Relaxed structures: GaSb/InP on InAs0.0625P0.9375(001)

Each layer is strained to the substrate's lattice, and an alloy is one quasirandom cell.

A superlattice of the two layers (Ga6In6P6Sb6), relaxed in r2SCAN:
24
Lattice="4.1705 0 0 0 4.1705 0 0 0 36.5082" pbc="T T T"
Ga 0 0 0.796
Sb 2.085 0 2.37
Ga 2.085 2.085 3.935
Sb 0 2.085 5.507
Ga 0 0 7.078
Sb 2.085 0 8.651
Ga 2.085 2.085 10.225
Sb 0 2.085 11.798
Ga 0 0 13.372
Sb 2.085 0 14.944
Ga 2.085 2.085 16.517
Sb 0 2.085 18.074
In 0 0 19.883
P 2.085 0 21.352
In 2.085 2.085 22.826
P 0 2.085 24.292
In 0 0 25.76
P 2.085 0 27.227
In 2.085 2.085 28.695
P 0 2.085 30.162
In 0 0 31.63
P 2.085 0 33.098
In 2.085 2.085 34.565
P 0 2.085 36.047
